Relaxed point defects in CaGeO3 (Pnma)

Each is one defect in a periodic cell, named by the atoms that it adds and removes. Nearby atoms may have rearranged, and its site needn't be the most stable one. Unless it was free, the lattice is the bulk crystal's, which may come from another functional.

One interstitial N atom (Ca16Ge16NO48, atomic moments summing to 0.8 μB), loosely relaxed in r2SCAN:
81
Lattice="0 0 10.5217 -5.2855 -7.4486 5.2608 5.2855 -7.4486 5.2608" pbc="T T T"
Ca -0.207 -1.898 2.649
O 1.148 -3.476 3.744
O -1.519 -3.459 4.132
O -0.057 -5.586 4.876
Ca -2.455 -5.586 5.263
Ca 2.828 -5.586 5.269
Ge 0.007 -3.724 5.253
O 0.058 -1.87 5.613
O -3.779 -7.169 6.365
O 1.517 -7.168 6.377
O 1.515 -4.005 6.38
O -1.116 -7.176 6.745
O 4.139 -7.196 6.731
O -1.119 -3.997 6.742
O -2.542 -9.329 7.488
O 2.68 -9.306 7.512
Ge 2.634 -11.14 7.905
Ca -0.16 -9.321 7.904
Ge -2.636 -7.525 7.861
Ge 2.645 -7.452 7.872
Ca 0.208 -5.586 7.852
Ca -0.16 -1.854 7.905
N -2.662 -5.586 8.207
O 2.618 -5.586 8.231
O 1.136 -10.917 9.004
O -4.165 -7.86 8.974
O 1.142 -7.702 9.001
O 1.144 -3.47 9.005
O -3.404 -5.586 9.278
O -1.499 -10.894 9.377
O -1.49 -7.746 9.397
O 3.786 -7.733 9.357
O -1.488 -3.426 9.394
O -0.075 -13.035 10.13
O -0.034 -5.586 10.186
Ge 0.008 -11.177 10.507
Ca -2.846 -9.315 10.465
Ca 2.476 -9.295 10.464
Ge 0.017 -7.475 10.502
Ge -5.262 -7.443 10.481
Ca 2.78 -5.586 10.55
Ge 0.017 -3.697 10.503
O 0.103 -9.322 10.87
O 0.103 -1.85 10.87
Ca -2.233 -5.587 10.979
O 1.504 -11.454 11.628
O -3.766 -7.188 11.635
O 1.525 -7.195 11.635
O 1.523 -3.978 11.639
O -1.148 -11.424 11.989
O 4.173 -7.208 12.012
O -1.073 -7.242 12.073
O -1.074 -3.931 12.071
O 2.744 -9.292 12.748
O -2.607 -9.315 12.773
Ca 0.039 -13.034 13.111
Ge -2.641 -11.168 13.134
Ge 2.649 -11.096 13.121
Ge 2.67 -7.447 13.132
Ca 0.262 -5.587 13.123
Ca -0.209 -9.275 13.171
Ge -2.652 -7.482 13.166
O -2.668 -5.587 13.45
O 2.619 -5.586 13.485
O 1.121 -10.761 14.236
O -4.151 -7.704 14.263
O 1.146 -7.696 14.262
O -1.498 -10.887 14.616
O 3.784 -7.726 14.641
O -1.521 -7.713 14.656
O -0.254 -13.034 15.441
Ge 0.024 -11.177 15.742
Ca -2.809 -9.326 15.726
Ca 2.44 -9.305 15.727
Ge -5.278 -7.444 15.768
Ge 0.007 -7.449 15.774
O 0.058 -9.302 16.136
O 1.519 -11.434 16.899
O -1.115 -11.413 17.269
Ca 0.184 -13.034 18.335
Ge -2.616 -11.174 18.394

One interstitial N atom (Ca16Ge16NO48, charge +2, atomic moments summing to 0.8 μB), loosely relaxed in r2SCAN:
81
Lattice="0 0 10.5217 -5.2855 -7.4486 5.2608 5.2855 -7.4486 5.2608" pbc="T T T"
Ca -0.188 -1.87 2.672
O 1.15 -3.451 3.774
O -1.503 -3.47 4.125
O -0.003 -5.566 4.903
Ca -2.322 -5.463 5.198
Ca 2.694 -5.515 5.25
Ge -0.012 -7.433 5.263
Ge 0.002 -3.703 5.258
O 0.048 -1.862 5.589
O -3.397 -7.395 6.351
O 1.515 -7.178 6.391
N -4.337 -6.614 6.408
O 1.472 -3.946 6.423
O 4.108 -7.168 6.666
O -1.073 -7.131 6.846
O -1.162 -3.996 6.75
O -2.546 -9.258 7.55
O 2.688 -9.285 7.558
Ge -2.64 -11.146 7.898
Ge 2.637 -11.149 7.893
Ca -0.133 -9.335 7.932
Ge 2.608 -7.437 7.905
Ca 0.212 -5.527 7.896
Ge 2.622 -3.707 7.89
Ca -0.234 -1.91 7.873
Ge -2.475 -7.45 8.122
O -2.719 -5.617 8.31
O 2.618 -5.575 8.251
O 1.152 -10.921 9.043
O -4.139 -7.695 8.985
O 1.12 -7.684 9.033
O 1.122 -3.464 9.029
O 3.82 -7.668 9.345
O -1.515 -10.854 9.38
O -1.521 -3.446 9.384
O -1.476 -7.766 9.552
O -0.254 -13.022 9.971
O -0.08 -5.577 10.203
Ca 2.479 -9.282 10.446
Ge -0.023 -11.17 10.506
Ge -5.272 -7.46 10.528
Ge -0.021 -3.699 10.52
Ca -2.834 -9.349 10.57
Ge 0.027 -7.448 10.581
Ca 2.816 -5.556 10.597
Ca -2.448 -5.55 10.636
O 0.129 -9.329 10.912
O 0.066 -1.787 10.867
O -3.747 -7.226 11.635
O 1.522 -7.159 11.621
O 1.448 -11.595 11.652
O 1.502 -3.91 11.651
O -1.193 -11.413 11.972
O 4.137 -7.255 12.026
O -1.137 -3.927 12.026
O -1.099 -7.2 12.097
O 2.599 -9.364 12.735
O -2.575 -9.301 12.871
Ge 2.573 -7.47 13.094
Ca 0.193 -5.546 13.099
Ge 2.608 -11.207 13.151
Ca -0.183 -9.308 13.193
Ge -2.646 -7.44 13.171
Ca -0.077 -12.878 13.351
O -2.715 -5.571 13.462
O 2.58 -5.582 13.459
O 1.111 -10.932 14.294
O -4.218 -7.692 14.26
O 1.069 -7.689 14.254
O -1.479 -10.978 14.625
O 3.609 -7.834 14.569
O -1.59 -7.644 14.743
Ge 5.028 -7.471 15.537
O -0.055 -13.032 15.583
Ca -2.806 -9.412 15.696
Ge -0.004 -11.143 15.811
Ca 2.389 -9.356 15.761
O 0.019 -9.287 16.13
O 1.507 -11.37 16.921
O -1.149 -11.377 17.28
Ca 0.193 -13.026 18.239

One interstitial N atom (Ca16Ge16NO48, charge +4, atomic moments summing to 0.8 μB), loosely relaxed in r2SCAN:
81
Lattice="0 0 10.5217 -5.2855 -7.4486 5.2608 5.2855 -7.4486 5.2608" pbc="T T T"
Ge -0.013 -0.023 0.027
Ca -0.27 -1.912 2.608
O 1.19 -3.385 3.677
O -1.496 -3.53 4.174
O -0.086 -5.586 4.874
Ca -2.699 -5.587 5.094
Ge 0.132 -3.736 5.093
Ca 2.883 -5.586 5.298
O -0.035 -1.988 5.71
O 1.474 -7.147 6.384
O 1.472 -4.026 6.387
O -3.803 -7.227 6.511
O 4.116 -7.284 6.758
O -1.432 -6.733 6.969
O -1.433 -4.44 6.967
O -2.447 -9.391 7.413
O 2.643 -9.312 7.646
N -1.695 -5.586 7.623
Ge 2.667 -7.469 7.921
Ca 0.546 -5.587 7.924
Ca -0.099 -9.407 7.995
Ge -2.846 -7.776 8.013
Ca -0.099 -1.767 7.995
O 2.767 -5.587 8.22
O -2.804 -5.586 8.319
O 1.104 -7.641 8.983
O 1.105 -3.533 8.986
O 1.193 -11.011 9.102
O -4.249 -7.889 9.089
O -1.488 -10.95 9.375
O -1.587 -7.766 9.37
O 3.777 -7.698 9.419
O -1.584 -3.405 9.366
O -0.195 -5.587 10.132
O -0.008 -13.035 10.296
Ca 2.454 -9.29 10.417
Ge -0.012 -11.15 10.549
Ge -0.016 -7.431 10.502
Ge -0.016 -3.742 10.501
Ca -2.781 -9.369 10.606
Ge 5.257 -7.474 10.566
Ca 2.889 -5.586 10.559
Ca -2.528 -5.587 10.7
O 0.069 -9.291 10.818
O 0.07 -1.882 10.817
O 1.499 -7.149 11.611
O 1.498 -4.023 11.614
O -3.802 -7.295 11.669
O 1.479 -11.395 11.775
O -1.173 -11.337 12.015
O -1.151 -7.243 12.013
O 4.167 -7.113 12.021
O -1.154 -3.929 12.009
O 2.838 -9.23 12.672
O -2.643 -9.308 12.908
Ca 0.176 -5.584 13.02
Ca 0.024 -13.034 13.095
Ca -0.27 -9.262 13.13
Ge 2.667 -7.399 13.107
Ge 2.667 -3.772 13.107
Ge -2.62 -11.152 13.182
Ge -2.645 -7.444 13.153
Ge -2.644 -3.727 13.153
Ge 2.44 -10.844 13.273
O -2.7 -5.586 13.352
O 2.543 -5.586 13.529
O 1.188 -7.788 14.196
O 1.04 -10.729 14.353
O -4.094 -7.608 14.36
O 3.796 -7.672 14.638
O -1.507 -10.923 14.678
O -1.497 -7.641 14.7
O 0.089 -13.035 15.404
Ge 0.132 -7.437 15.614
Ca -2.831 -9.33 15.679
Ge -0.029 -11.147 15.827
Ca 2.504 -9.254 15.866
O -0.034 -9.185 16.233
O 1.482 -11.327 16.932
O -1.121 -11.507 17.281
Ca 0.163 -13.034 18.446

One interstitial Co atom (Ca16CoGe16O48, charge +3, atomic moments summing to 1.9 μB), loosely relaxed in r2SCAN:
81
Lattice="0 0 10.5217 -5.2855 -7.4486 5.2608 5.2855 -7.4486 5.2608" pbc="T T T"
Ca -0.176 -1.872 2.685
O 1.149 -3.446 3.759
O -1.494 -3.516 4.131
O 0.112 -5.598 4.901
Ca -2.099 -5.598 5.056
Ca 2.777 -5.599 5.299
Ge 0.045 -3.708 5.256
Ge 0.016 -0.038 5.318
O 0.034 -1.878 5.591
O -3.773 -7.33 6.34
O 1.519 -7.238 6.395
O 1.517 -3.96 6.398
O 4.173 -7.193 6.743
O -1.143 -7.17 6.756
O -1.144 -4.026 6.753
O -2.579 -9.333 7.514
O 2.743 -9.316 7.582
Ca 0.215 -5.598 7.845
Ca -0.164 -9.309 7.888
Ge -2.614 -7.551 7.923
Ge 2.612 -7.486 7.887
O -2.966 -5.598 7.943
Ge 2.612 -3.711 7.887
Ca -0.165 -1.89 7.889
O 2.549 -5.598 8.233
O 1.107 -10.904 9.017
O -4.158 -7.672 9.014
O 1.129 -7.729 9.025
O 1.131 -3.467 9.028
O -1.551 -10.938 9.4
O -1.534 -7.654 9.397
O 3.805 -7.598 9.39
O -1.532 -3.543 9.394
O -0.074 -5.598 10.145
O 0.136 -13.048 10.319
Ca 2.496 -9.265 10.438
Ge -0.081 -11.042 10.46
Ca -2.823 -9.295 10.518
Ge 0 -7.423 10.529
Ge 0 -3.773 10.529
Ge -0.081 -0.154 10.459
Ca -2.509 -5.598 10.571
Ca 2.801 -5.596 10.635
O 0.026 -9.27 10.882
O 0.025 -1.926 10.88
O 1.511 -11.316 11.603
O -3.749 -7.278 11.656
O 1.506 -7.193 11.651
O 1.504 -4.003 11.654
Co 1.24 -13.048 11.758
O -1.113 -11.453 12.001
O -1.136 -7.181 12.022
O -1.138 -4.016 12.019
O 4.157 -7.245 12.057
O -2.542 -9.33 12.843
O 2.705 -9.312 12.775
Ge -2.637 -7.47 13.147
Ge 2.628 -7.456 13.144
Ca 0.22 -5.597 13.079
Ge -2.636 -3.728 13.147
Ge 2.628 -3.74 13.145
Ge 2.67 -11.095 13.183
Ca -0.176 -9.326 13.208
O -2.747 -5.599 13.448
O 2.616 -5.598 13.5
Ca -0.427 -13.047 13.583
O 1.129 -10.974 14.278
O -4.181 -7.742 14.275
O 1.147 -7.749 14.277
O -1.479 -11.046 14.648
O -1.497 -7.681 14.656
O 3.732 -7.704 14.663
O 0.015 -13.047 15.699
Ca -2.789 -9.38 15.699
Ge 0.017 -11.159 15.84
Ca 2.463 -9.35 15.779
Ge 0.045 -7.488 15.778
O 0.036 -9.318 16.113
O 1.535 -11.369 16.92
O -1.131 -11.4 17.315
Ca 0.173 -13.046 18.363

One interstitial Co atom (Ca16CoGe16O48, charge +1), loosely relaxed in r2SCAN:
81
Lattice="0 0 10.5217 -5.2855 -7.4486 5.2608 5.2855 -7.4486 5.2608" pbc="T T T"
Ca -0.123 -1.795 2.623
O 1.198 -3.429 3.766
O -1.355 -3.345 3.981
O -0.101 -5.576 4.889
Ca -2.539 -6.022 5.229
Ge 0.059 -3.723 5.225
Ge 0.026 -7.451 5.274
Ge 5.265 -7.442 5.27
Ca 2.841 -5.567 5.311
Co -2.629 -3.716 5.267
O 0.054 -1.857 5.643
O 1.498 -7.134 6.391
O 1.471 -3.996 6.408
O -3.859 -7.289 6.504
O -1.285 -3.98 6.627
O 4.113 -7.143 6.715
O -1.137 -7.201 6.769
O -2.525 -9.317 7.543
O 2.703 -9.276 7.496
Ca 0.143 -5.556 7.828
Ge -2.611 -11.16 7.892
Ge -2.61 -7.463 7.938
Ge 2.638 -7.418 7.864
Ge 2.637 -3.719 7.909
Ca -0.116 -9.323 7.971
Ca -0.19 -1.818 7.953
O -2.676 -5.605 8.299
O 2.554 -5.563 8.255
O 1.165 -7.682 9.031
O 1.131 -3.435 9.009
O -4.086 -7.738 9.084
O 1.31 -10.899 9.169
O 3.885 -7.595 9.295
O -1.476 -3.455 9.349
O -1.445 -10.883 9.394
O -1.471 -7.746 9.412
O -0.07 -5.579 10.14
O -0.029 -13.023 10.16
Ca -2.817 -9.313 10.489
Ge -5.24 -7.438 10.529
Ge 0.002 -7.43 10.526
Ge 0.016 -3.727 10.503
Ge -0.033 -11.155 10.574
Ca 2.568 -8.855 10.575
Ca -2.463 -5.592 10.595
Ca 2.862 -5.535 10.55
O 0.027 -1.858 10.837
O 0.128 -9.303 10.914
O 1.53 -3.96 11.64
O -3.774 -7.199 11.691
O 1.496 -7.091 11.68
O 1.383 -11.536 11.816
O -1.171 -11.45 12.036
O -1.11 -7.187 12.022
O 4.119 -7.207 11.99
O -1.123 -3.987 11.964
O -2.565 -9.318 12.79
O 2.664 -9.294 12.852
Ge -2.601 -7.467 13.133
Ca 0.179 -5.557 13.118
Ge -2.585 -3.702 13.094
Ca 0.149 -13.084 13.178
Ge 2.612 -11.178 13.226
Ca -0.151 -9.321 13.207
Ge 2.627 -7.411 13.189
O -2.64 -5.586 13.472
O 2.592 -5.561 13.532
O -4.093 -7.672 14.332
O 1.137 -7.691 14.298
O 1.147 -10.899 14.354
O -1.47 -7.787 14.643
O 3.8 -7.68 14.63
O -1.504 -10.918 14.683
O -0.006 -13.022 15.485
Ca 2.49 -9.289 15.722
Ge 0.011 -11.153 15.819
Ca -2.84 -9.344 15.769
O 0.1 -9.301 16.181
O 1.503 -11.428 16.97
O -1.104 -11.445 17.314
Ca 0.216 -13.062 18.371

One interstitial Co atom (Ca16CoGe16O48, charge +2, atomic moments summing to 1 μB), loosely relaxed in r2SCAN:
81
Lattice="0 0 10.5217 -5.2855 -7.4486 5.2608 5.2855 -7.4486 5.2608" pbc="T T T"
Ca -0.118 -1.794 2.623
O 1.181 -3.436 3.756
O -1.399 -3.364 4.037
O -0.109 -5.579 4.893
Ca -2.537 -6.106 5.227
Ge 0.097 -3.73 5.233
Ge 0.037 -7.459 5.271
Ge 5.261 -7.445 5.271
Ca 2.844 -5.579 5.312
Co -2.629 -3.715 5.269
O 0.049 -1.863 5.639
O 1.498 -7.141 6.39
O 1.481 -4.004 6.412
O -3.867 -7.284 6.515
O -1.305 -3.988 6.601
O 4.109 -7.147 6.709
O -1.139 -7.209 6.765
O -2.537 -9.317 7.548
O 2.704 -9.283 7.512
Ca 0.15 -5.569 7.838
Ge -2.615 -11.161 7.886
Ge -2.613 -7.468 7.941
Ge 2.639 -7.412 7.859
Ca -0.124 -9.31 7.962
Ca -0.172 -1.806 7.955
O -2.678 -5.596 8.286
O 2.563 -5.563 8.251
O 1.166 -7.672 9.035
O 1.13 -3.441 9.006
O -4.082 -7.733 9.091
O 1.331 -10.892 9.198
O 3.894 -7.597 9.285
O -1.454 -10.875 9.388
O -1.472 -7.74 9.41
O -1.468 -3.446 9.357
O -0.083 -5.573 10.145
O -0.023 -13.016 10.162
Ca -2.818 -9.301 10.488
Ge -5.235 -7.435 10.528
Ge -0.01 -7.421 10.528
Ca 2.863 -5.515 10.549
Ge 0.022 -3.727 10.507
Ge -0.07 -11.15 10.567
Ca 2.565 -8.773 10.574
Ca -2.469 -5.601 10.591
O 0.031 -1.859 10.84
O 0.136 -9.301 10.908
O 1.528 -3.962 11.643
O -3.784 -7.195 11.704
O 1.491 -7.087 11.681
O 1.426 -11.516 11.763
O -1.154 -11.444 12.044
O -1.12 -7.183 12.026
O 4.102 -7.213 11.969
O -1.114 -3.979 11.986
O -2.574 -9.319 12.788
O 2.673 -9.308 12.822
Ge -2.604 -7.469 13.131
Ca 0.185 -5.565 13.115
Ge -2.594 -3.703 13.063
Ca 0.144 -13.086 13.178
Ge -2.644 -11.167 13.175
Ca -0.16 -9.315 13.208
Ge 2.63 -7.411 13.191
Ge 2.622 -11.176 13.259
O -2.647 -5.572 13.5
O 2.601 -5.56 13.533
O 1.14 -10.902 14.335
O 1.146 -7.697 14.296
O -4.077 -7.667 14.352
O -1.465 -7.793 14.641
O 3.809 -7.685 14.618
O -1.502 -10.917 14.68
O -0.005 -13.021 15.481
Ca 2.497 -9.279 15.729
Ge 0.005 -11.153 15.813
Ca -2.838 -9.364 15.771
O 0.111 -9.307 16.177
O 1.495 -11.435 16.965
O -1.103 -11.439 17.315
Ca 0.198 -13.075 18.368

One interstitial Co atom (Ca16CoGe16O48, charge +4, atomic moments summing to 0.9 μB), loosely relaxed in r2SCAN:
81
Lattice="0 0 10.5217 -5.2855 -7.4486 5.2608 5.2855 -7.4486 5.2608" pbc="T T T"
Ge -2.607 -3.708 2.624
Ge 2.614 -3.717 2.639
Ca -0.119 -1.879 2.673
O 1.154 -3.476 3.783
O -1.497 -3.507 4.135
O 0.069 -5.598 4.914
Ca -2.208 -5.598 5.121
Ge 0.04 -7.448 5.268
Ca 2.852 -5.599 5.262
Ge 0.039 -3.748 5.267
Ge 0.025 -0.081 5.358
O 0.022 -1.922 5.609
O -3.654 -7.145 6.173
O 1.588 -7.199 6.407
O 1.587 -3.998 6.409
O 4.563 -6.941 6.67
O -1.137 -7.14 6.791
O -1.138 -4.057 6.788
O -2.679 -9.259 7.532
O 2.867 -9.224 7.534
Ca -0.274 -9.237 7.887
Ge -2.68 -7.453 7.91
Ca 0.196 -5.597 7.881
Ca -0.274 -1.961 7.887
Ge 2.525 -7.482 7.982
O -3.251 -5.598 7.989
Ge 2.526 -3.715 7.979
O 2.555 -5.599 8.268
O 1.143 -10.778 8.915
O -4.203 -7.685 9.043
O 1.077 -7.74 9.045
O 1.079 -3.457 9.046
O -1.549 -10.894 9.4
O -1.569 -7.585 9.392
O 3.78 -7.568 9.412
O -1.568 -3.612 9.39
O 0.112 -13.047 10.019
O -0.026 -5.598 10.2
Ge 0.013 -11.036 10.322
Ge 0.013 -0.161 10.321
Ca -2.832 -9.287 10.496
Ca 2.531 -9.264 10.473
Ge -0.022 -7.433 10.551
Ca -2.509 -5.598 10.613
Ge -0.021 -3.763 10.551
Ca 2.778 -5.597 10.729
O 0.028 -9.299 10.877
O 0.028 -1.897 10.875
O 1.631 -11.501 11.435
O -3.713 -7.337 11.646
Co 0.734 -13.048 11.748
O 1.501 -7.236 11.667
O 1.499 -3.96 11.67
O -0.726 -11.705 11.931
O -1.122 -7.199 12.038
O -1.123 -3.997 12.036
O 4.146 -7.337 12.075
O -2.419 -9.421 12.793
O 2.607 -9.386 12.793
Ge -2.607 -7.49 13.146
Ca 0.21 -5.597 13.107
Ge 2.605 -11.191 13.17
Ca -0.121 -9.318 13.196
Ge 2.614 -7.48 13.16
O -2.748 -5.599 13.426
O 2.645 -5.598 13.451
Ca -0.442 -13.048 13.815
O -4.143 -7.868 14.174
O 1.082 -10.961 14.305
O 1.152 -7.72 14.302
O -1.505 -11.076 14.67
O -1.499 -7.69 14.66
O 3.735 -7.75 14.662
Ca -2.755 -9.383 15.735
Ca 2.454 -9.358 15.759
O 0.02 -13.047 15.872
Ge 0.025 -11.115 15.879
O 0.023 -9.274 16.131
O 1.571 -11.307 16.909
O -1.142 -11.308 17.333
Ca 0.191 -13.046 18.263

One interstitial Ni atom (Ca16Ge16NiO48, charge +2), loosely relaxed in r2SCAN:
81
Lattice="0 0 10.5217 -5.2855 -7.4486 5.2608 5.2855 -7.4486 5.2608" pbc="T T T"
Ca -0.115 -1.786 2.617
O 1.187 -3.43 3.755
O -1.387 -3.362 4.026
O -0.104 -5.578 4.887
Ca -2.536 -6.083 5.233
Ge 0.097 -3.728 5.222
Ge 0.035 -7.457 5.27
Ge 5.262 -7.443 5.268
Ca 2.838 -5.579 5.31
Ni -2.627 -3.714 5.269
O 0.053 -1.865 5.642
O 1.498 -7.141 6.392
O 1.472 -4.006 6.414
O -3.866 -7.289 6.512
O -1.332 -3.99 6.567
O 4.109 -7.148 6.706
O -1.14 -7.206 6.765
O -2.531 -9.316 7.545
O 2.702 -9.285 7.515
Ca 0.149 -5.57 7.838
Ge -2.613 -11.16 7.886
Ge -2.611 -7.468 7.942
Ge 2.639 -7.413 7.859
Ge 2.639 -3.719 7.915
Ca -0.121 -9.309 7.962
Ca -0.173 -1.804 7.958
O -2.676 -5.596 8.281
O 2.562 -5.564 8.253
O 1.167 -7.675 9.034
O 1.131 -3.439 9.007
O -4.082 -7.732 9.092
O 1.362 -10.886 9.233
O 3.893 -7.597 9.286
O -1.463 -3.447 9.338
O -1.441 -10.875 9.386
O -1.471 -7.739 9.411
O -0.082 -5.575 10.144
O -0.024 -13.014 10.16
Ca -2.813 -9.302 10.489
Ge -5.236 -7.437 10.53
Ge -0.008 -7.422 10.529
Ca 2.864 -5.519 10.549
Ge 0.022 -3.728 10.503
Ge -0.068 -11.149 10.58
Ca 2.561 -8.794 10.568
Ca -2.477 -5.597 10.584
O 0.022 -1.86 10.835
O 0.13 -9.3 10.917
O 1.528 -3.96 11.641
O -3.782 -7.195 11.705
O 1.495 -7.089 11.677
O 1.418 -11.519 11.772
O -1.158 -11.449 12.047
O -1.12 -7.178 12.026
O 4.102 -7.217 11.97
O -1.119 -3.985 11.973
O -2.571 -9.318 12.79
O 2.669 -9.309 12.819
Ge -2.602 -7.466 13.133
Ca 0.189 -5.563 13.113
Ge -2.581 -3.706 13.067
Ca 0.141 -13.095 13.184
Ca -0.162 -9.315 13.214
Ge 2.627 -7.412 13.189
Ge 2.609 -11.173 13.254
O -2.648 -5.569 13.504
O 2.6 -5.56 13.531
O 1.142 -10.9 14.345
O -4.078 -7.666 14.35
O 1.145 -7.699 14.295
O -1.469 -7.788 14.646
O 3.807 -7.683 14.616
O -1.503 -10.918 14.683
O -0.002 -13.021 15.487
Ca 2.504 -9.282 15.733
Ge 0.005 -11.152 15.818
Ca -2.842 -9.359 15.769
O 0.11 -9.305 16.177
O 1.488 -11.435 16.984
O -1.106 -11.441 17.314
Ca 0.195 -13.08 18.365

One interstitial Ni atom (Ca16Ge16NiO48, charge +4), loosely relaxed in r2SCAN:
81
Lattice="0 0 10.5217 -5.2855 -7.4486 5.2608 5.2855 -7.4486 5.2608" pbc="T T T"
Ge -2.615 -3.707 2.625
Ge 2.606 -3.713 2.638
Ca -0.127 -1.885 2.676
O 1.15 -3.474 3.787
O -1.501 -3.502 4.131
O 0.066 -5.594 4.913
Ca -2.219 -5.593 5.138
Ge 0.029 -7.442 5.269
Ca 2.828 -5.595 5.257
Ge 0.031 -3.746 5.269
Ge 0.015 -0.08 5.358
O 0.009 -1.92 5.609
O -3.657 -7.134 6.143
O 1.581 -7.2 6.407
O 1.582 -3.991 6.408
O 4.568 -6.958 6.668
O -1.142 -7.135 6.791
O -1.143 -4.054 6.786
O -2.695 -9.25 7.526
O 2.862 -9.22 7.529
Ca -0.292 -9.224 7.884
Ge -2.7 -7.44 7.897
Ca 0.189 -5.593 7.881
Ca -0.287 -1.967 7.884
Ge 2.51 -7.481 7.984
O -3.283 -5.595 7.999
Ge 2.516 -3.71 7.98
O 2.555 -5.597 8.258
O 1.13 -10.771 8.908
O -4.218 -7.686 9.042
O 1.065 -7.738 9.046
O 1.07 -3.454 9.047
O -1.556 -10.876 9.397
O -1.583 -7.566 9.385
O 3.77 -7.56 9.409
O -1.581 -3.625 9.381
O 0.036 -13.035 10.029
O -0.021 -5.595 10.197
Ge 0.01 -11.008 10.322
Ge 0.012 -0.184 10.321
Ca -2.842 -9.278 10.494
Ca 2.53 -9.255 10.471
Ge -0.032 -3.768 10.549
Ge -0.032 -7.423 10.551
Ca -2.519 -5.594 10.608
Ca 2.765 -5.594 10.728
O 0.013 -9.28 10.878
O 0.016 -1.91 10.875
O 1.627 -11.499 11.408
O -3.723 -7.331 11.645
Ni 0.664 -13.043 11.726
O 1.491 -7.235 11.67
O 1.488 -3.957 11.673
O -0.726 -11.676 11.933
O -1.136 -7.184 12.035
O -1.138 -4.004 12.031
O 4.136 -7.337 12.075
O -2.427 -9.416 12.792
O 2.596 -9.387 12.791
Ge -2.615 -7.481 13.146
Ca 0.206 -5.593 13.107
Ge 2.584 -11.198 13.157
Ca -0.13 -9.305 13.198
Ge 2.606 -7.477 13.16
O -2.773 -5.594 13.441
O 2.646 -5.595 13.453
Ca -0.446 -13.047 13.814
O -4.158 -7.862 14.166
O 1.07 -10.95 14.305
O 1.148 -7.715 14.306
O -1.514 -11.079 14.667
O 3.729 -7.755 14.663
O -1.505 -7.685 14.656
Ca -2.753 -9.386 15.731
Ca 2.442 -9.36 15.753
O 0.007 -13.042 15.875
Ge 0.015 -11.109 15.878
O 0.007 -9.268 16.13
O 1.56 -11.305 16.908
O -1.153 -11.3 17.331
Ca 0.174 -13.043 18.259

One interstitial Ni atom (Ca16Ge16NiO48), loosely relaxed in r2SCAN:
81
Lattice="0 0 10.5217 -5.2855 -7.4486 5.2608 5.2855 -7.4486 5.2608" pbc="T T T"
Ca -0.169 -1.838 2.689
O 1.121 -3.438 3.764
O -1.494 -3.514 4.15
O 0.1 -5.59 4.923
Ge 0.043 -7.47 5.283
Ca -2.152 -5.601 5.291
Ca 2.752 -5.581 5.328
Ge 0.032 -3.715 5.26
O 0.029 -1.868 5.613
O -3.495 -7.314 6.394
O 1.555 -7.249 6.382
O 1.505 -3.943 6.416
O 4.121 -7.255 6.815
O -0.989 -7.176 6.837
O -1.119 -4.015 6.765
O -2.602 -9.303 7.52
O 2.751 -9.342 7.563
Ge 2.625 -11.185 7.922
Ge -2.644 -11.137 7.916
Ca -0.211 -9.26 7.916
Ge 2.641 -7.481 7.908
Ge -2.595 -7.437 7.94
Ca 0.251 -5.569 7.872
Ca -0.263 -1.964 7.879
O 2.618 -5.578 8.245
O -2.74 -5.585 8.279
O 1.143 -10.784 9.02
O -4.172 -7.68 9.042
O 1.135 -7.698 9.033
O 1.13 -3.471 9.028
O -1.575 -10.633 9.377
O -1.514 -7.695 9.442
O 3.767 -7.684 9.439
O -1.521 -3.472 9.383
O -0.414 -12.695 9.892
O -0.059 -5.594 10.152
Ge -0.141 -0.242 10.396
Ge -0.103 -11.007 10.463
Ca 2.46 -9.33 10.453
Ca -2.888 -9.236 10.52
Ge -0.002 -7.428 10.55
Ge -0.012 -3.772 10.532
Ge 5.272 -7.459 10.556
Ca -2.463 -5.587 10.575
Ca 2.811 -5.573 10.581
O 0.039 -1.948 10.921
Ni 0.786 -13.404 11.014
O 0.108 -9.249 10.952
O 1.467 -11.556 11.596
O -3.764 -7.201 11.639
O 1.505 -7.142 11.658
O 1.497 -4.005 11.668
O -1.143 -11.39 12.039
O -1.139 -7.144 12.049
O -1.161 -4.041 12.027
O 4.137 -7.245 12.066
O 2.617 -9.368 12.747
O -2.506 -9.309 12.797
Ge 2.596 -11.22 13.139
Ge 2.601 -7.467 13.138
Ca 0.205 -5.572 13.131
Ge -2.638 -11.144 13.162
Ca -0.183 -9.32 13.229
Ge -2.654 -7.466 13.173
Ca -0.041 -13.009 13.334
O 2.573 -5.577 13.53
O -2.76 -5.603 13.564
O -4.184 -7.882 14.176
O 1.101 -10.95 14.299
O 1.118 -7.737 14.274
O 3.678 -7.837 14.626
O -1.509 -10.942 14.683
O -1.498 -7.689 14.689
O -0.093 -13.039 15.57
Ge -0.016 -11.17 15.831
Ca 2.416 -9.392 15.784
Ca -2.832 -9.307 15.76
O 0.055 -9.325 16.143
O 1.509 -11.435 16.925
O -1.141 -11.417 17.323
Ca 0.198 -13.06 18.295
